Relaxed structures from a DFT study of Bi on Cu's site at the 1/2⟨110⟩ edge dislocation in Cu (Fm-3m)

They can include metastable forms and reference structures, such as a clean host or a free molecule. Learned potentials proposed many of the starting structures, and made any amorphous part.

The defect in the perfect supercell (BiCu287), relaxed in PBEsol with the first 48 atoms held:
288
Lattice="20.1574 0 0 10.0787 18.5157 0 0 0 8.7284" pbc="T T T"
Cu 5.039 6.172 0
Cu 7.559 6.172 0
Cu 10.079 6.172 0
Cu 12.598 6.172 0
Cu 8.819 2.057 0.727
Cu 16.378 8.229 0.727
Cu 18.898 8.229 0.727
Cu 21.417 8.229 0.727
Cu 18.898 14.401 0.727
Cu 7.559 4.115 1.455
Cu 10.079 4.115 1.455
Cu 17.638 10.287 1.455
Cu 20.157 10.287 1.455
Cu 8.819 0 2.182
Cu 6.299 6.172 2.182
Cu 8.819 6.172 2.182
Cu 11.339 6.172 2.182
Cu 18.898 12.344 2.182
Cu 15.118 8.229 2.91
Cu 17.638 8.229 2.91
Cu 20.157 8.229 2.91
Cu 22.677 8.229 2.91
Cu 8.819 4.115 3.637
Cu 18.898 10.287 3.637
Cu 5.039 6.172 4.364
Cu 7.559 6.172 4.364
Cu 10.079 6.172 4.364
Cu 12.598 6.172 4.364
Cu 8.819 2.057 5.092
Cu 16.378 8.229 5.092
Cu 18.898 8.229 5.092
Cu 21.417 8.229 5.092
Cu 18.898 14.401 5.092
Cu 7.559 4.115 5.819
Cu 10.079 4.115 5.819
Cu 17.638 10.287 5.819
Cu 20.157 10.287 5.819
Cu 8.819 0 6.546
Cu 6.299 6.172 6.546
Cu 8.819 6.172 6.546
Cu 11.339 6.172 6.546
Cu 18.898 12.344 6.546
Cu 15.118 8.229 7.274
Cu 17.638 8.229 7.274
Cu 20.157 8.229 7.274
Cu 22.677 8.229 7.274
Cu 8.819 4.115 8.001
Cu 18.898 10.287 8.001
Cu 2.558 0.019 0.004
Cu 5.06 0.007 0.006
Cu 7.565 0.003 0.002
Cu 10.072 0.003 0.003
Cu 12.575 0.006 0.007
Cu 15.076 0.018 0.006
Cu 0.072 0.12 0.021
Cu 17.562 0.119 0.022
Cu 7.552 12.3 0.018
Cu 10.087 12.302 0.016
Cu 12.605 12.338 0
Cu 25.192 12.336 0.003
Cu 1.289 2.106 0.729
Cu 3.795 2.068 0.732
Cu 6.306 2.062 0.73
Cu 11.33 2.061 0.733
Cu 13.84 2.068 0.735
Cu 16.345 2.106 0.731
Cu 18.895 2.104 0.716
Cu 6.298 8.222 0.733
Cu 8.818 8.218 0.735
Cu 11.34 8.222 0.733
Cu 13.857 8.232 0.729
Cu 23.938 8.232 0.729
Cu 11.357 14.391 0.739
Cu 13.875 14.4 0.722
Cu 16.388 14.4 0.723
Cu 21.409 14.398 0.723
Cu 23.921 14.399 0.725
Cu 26.438 14.389 0.74
Cu 8.82 14.288 0.816
Cu 17.633 4.139 1.445
Cu 20.16 4.138 1.445
Cu 2.531 4.132 1.457
Cu 5.045 4.12 1.457
Cu 12.592 4.12 1.458
Cu 15.106 4.132 1.458
Cu 7.557 10.268 1.469
Cu 10.079 10.268 1.469
Cu 12.598 10.286 1.458
Cu 15.12 10.285 1.453
Cu 22.675 10.285 1.453
Cu 25.196 10.286 1.458
Cu 12.648 16.465 1.46
Cu 15.145 16.462 1.457
Cu 17.646 16.459 1.455
Cu 20.15 16.458 1.455
Cu 22.65 16.46 1.458
Cu 25.146 16.464 1.461
Cu 10.157 16.464 1.558
Cu 27.636 16.464 1.557
Cu 1.295 0.023 2.182
Cu 3.806 0.01 2.19
Cu 6.311 0.005 2.187
Cu 11.325 0.004 2.189
Cu 13.829 0.009 2.192
Cu 16.339 0.023 2.185
Cu 18.896 0.018 2.164
Cu 3.783 6.178 2.183
Cu 13.854 6.178 2.183
Cu 16.375 6.18 2.179
Cu 18.897 6.184 2.175
Cu 21.419 6.18 2.18
Cu 8.819 12.303 2.227
Cu 11.34 12.339 2.193
Cu 13.864 12.341 2.176
Cu 16.383 12.341 2.177
Cu 21.413 12.34 2.178
Cu 23.931 12.341 2.178
Cu 26.456 12.338 2.194
Cu 2.534 2.068 2.913
Cu 5.049 2.064 2.916
Cu 7.562 2.061 2.912
Cu 10.073 2.06 2.913
Cu 12.586 2.064 2.918
Cu 15.101 2.068 2.915
Cu 17.63 2.071 2.885
Cu 20.162 2.072 2.886
Cu 5.04 8.23 2.912
Cu 7.559 8.223 2.917
Cu 10.079 8.223 2.917
Cu 12.598 8.23 2.912
Cu 10.092 14.389 2.948
Cu 12.62 14.396 2.905
Cu 15.133 14.398 2.901
Cu 17.643 14.399 2.905
Cu 20.154 14.399 2.906
Cu 22.664 14.396 2.903
Cu 25.176 14.395 2.908
Cu 27.704 14.389 2.947
Cu 3.785 4.119 3.639
Cu 6.303 4.118 3.639
Cu 11.334 4.118 3.64
Cu 13.852 4.119 3.64
Cu 16.376 4.12 3.629
Cu 18.897 4.132 3.615
Cu 21.419 4.12 3.63
Cu 6.298 10.281 3.644
Cu 11.341 10.281 3.644
Cu 13.865 10.282 3.634
Cu 16.383 10.283 3.634
Cu 21.413 10.283 3.635
Cu 23.931 10.282 3.634
Cu 11.402 16.459 3.636
Cu 13.895 16.459 3.636
Cu 16.395 16.459 3.636
Cu 18.898 16.458 3.637
Cu 21.401 16.458 3.637
Cu 23.901 16.458 3.637
Cu 26.393 16.458 3.637
Cu 28.976 16.458 3.637
Cu 8.819 10.269 3.658
Cu 0.012 0.012 4.326
Cu 17.625 0.012 4.325
Cu 2.54 0.006 4.365
Cu 5.053 0.005 4.371
Cu 7.563 0.003 4.367
Cu 10.073 0.002 4.368
Cu 12.583 0.003 4.373
Cu 15.097 0.005 4.368
Cu 15.119 6.171 4.362
Cu 17.637 6.178 4.357
Cu 20.157 6.178 4.357
Cu 22.676 6.171 4.362
Cu 7.554 12.329 4.388
Cu 10.086 12.33 4.388
Cu 12.616 12.332 4.358
Cu 15.131 12.337 4.356
Cu 17.643 12.341 4.36
Cu 20.155 12.341 4.362
Cu 22.667 12.337 4.358
Cu 25.182 12.333 4.36
Cu 18.897 2.098 5.046
Cu 1.261 2.063 5.08
Cu 3.785 2.06 5.096
Cu 6.303 2.061 5.096
Cu 11.334 2.06 5.096
Cu 13.853 2.06 5.098
Cu 16.377 2.062 5.081
Cu 6.298 8.221 5.094
Cu 8.82 8.216 5.099
Cu 11.341 8.222 5.094
Cu 13.862 8.223 5.091
Cu 23.933 8.223 5.091
Cu 8.821 14.383 5.109
Cu 11.377 14.378 5.089
Cu 13.887 14.392 5.081
Cu 16.392 14.397 5.084
Cu 21.406 14.396 5.086
Cu 23.911 14.391 5.084
Cu 26.422 14.378 5.091
Cu 10.159 16.453 5.716
Cu 27.639 16.453 5.716
Cu 2.52 4.115 5.816
Cu 5.042 4.116 5.82
Cu 12.597 4.116 5.821
Cu 15.119 4.115 5.815
Cu 17.637 4.133 5.805
Cu 20.159 4.133 5.804
Cu 7.556 10.262 5.828
Cu 10.084 10.262 5.829
Cu 12.611 10.269 5.816
Cu 15.125 10.281 5.816
Cu 22.671 10.281 5.817
Cu 25.186 10.269 5.817
Cu 12.649 16.452 5.812
Cu 15.146 16.457 5.816
Cu 17.646 16.459 5.818
Cu 20.149 16.457 5.818
Cu 22.65 16.455 5.816
Cu 25.147 16.451 5.814
Cu 1.278 0.012 6.533
Cu 3.796 0.002 6.549
Cu 16.359 0.01 6.535
Cu 18.897 0.112 6.457
Cu 3.779 6.169 6.545
Cu 13.86 6.169 6.545
Cu 16.377 6.179 6.541
Cu 18.898 6.183 6.538
Cu 21.419 6.179 6.541
Cu 11.371 12.295 6.542
Cu 13.877 12.333 6.539
Cu 16.387 12.34 6.541
Cu 21.411 12.339 6.544
Cu 23.921 12.332 6.542
Cu 26.428 12.295 6.544
Cu 6.308 0.003 6.551
Cu 11.329 0.002 6.551
Cu 13.842 0.001 6.552
Cu 8.821 12.297 6.558
Cu 2.525 2.065 7.27
Cu 5.044 2.06 7.276
Cu 7.561 2.06 7.275
Cu 10.077 2.059 7.276
Cu 12.594 2.059 7.279
Cu 15.112 2.063 7.273
Cu 17.629 2.099 7.258
Cu 20.165 2.1 7.255
Cu 5.036 8.221 7.275
Cu 7.557 8.216 7.279
Cu 10.081 8.217 7.28
Cu 12.602 8.222 7.275
Cu 10.155 14.281 7.251
Cu 27.645 14.281 7.252
Cu 12.641 14.383 7.267
Cu 15.141 14.395 7.266
Cu 17.645 14.399 7.27
Cu 20.152 14.398 7.271
Cu 22.657 14.394 7.268
Cu 25.158 14.382 7.269
Cu 3.782 4.117 8.001
Cu 6.301 4.116 8.001
Cu 11.337 4.115 8.002
Cu 13.855 4.117 8.001
Cu 16.372 4.136 7.993
Cu 18.897 4.143 7.989
Cu 21.422 4.136 7.994
Cu 6.294 10.265 8.008
Cu 8.819 10.258 8.013
Cu 11.344 10.265 8.009
Cu 13.861 10.284 8.001
Cu 16.38 10.286 8
Cu 21.415 10.285 8.001
Cu 23.934 10.284 8.001
Cu 11.482 16.459 8
Cu 13.92 16.459 8
Cu 16.401 16.459 8.001
Cu 18.898 16.459 8.001
Cu 21.395 16.457 8
Cu 23.876 16.457 8.001
Cu 26.314 16.458 8.002
Bi 28.976 16.458 8.001
Cu 15.114 6.179 8.727
Cu 17.635 6.184 8.722
Cu 20.159 6.184 8.723
Cu 22.68 6.179 8.727
Cu 15.123 12.342 8.723
Cu 17.64 12.342 8.726
Cu 20.155 12.342 8.727
Cu 22.673 12.341 8.726
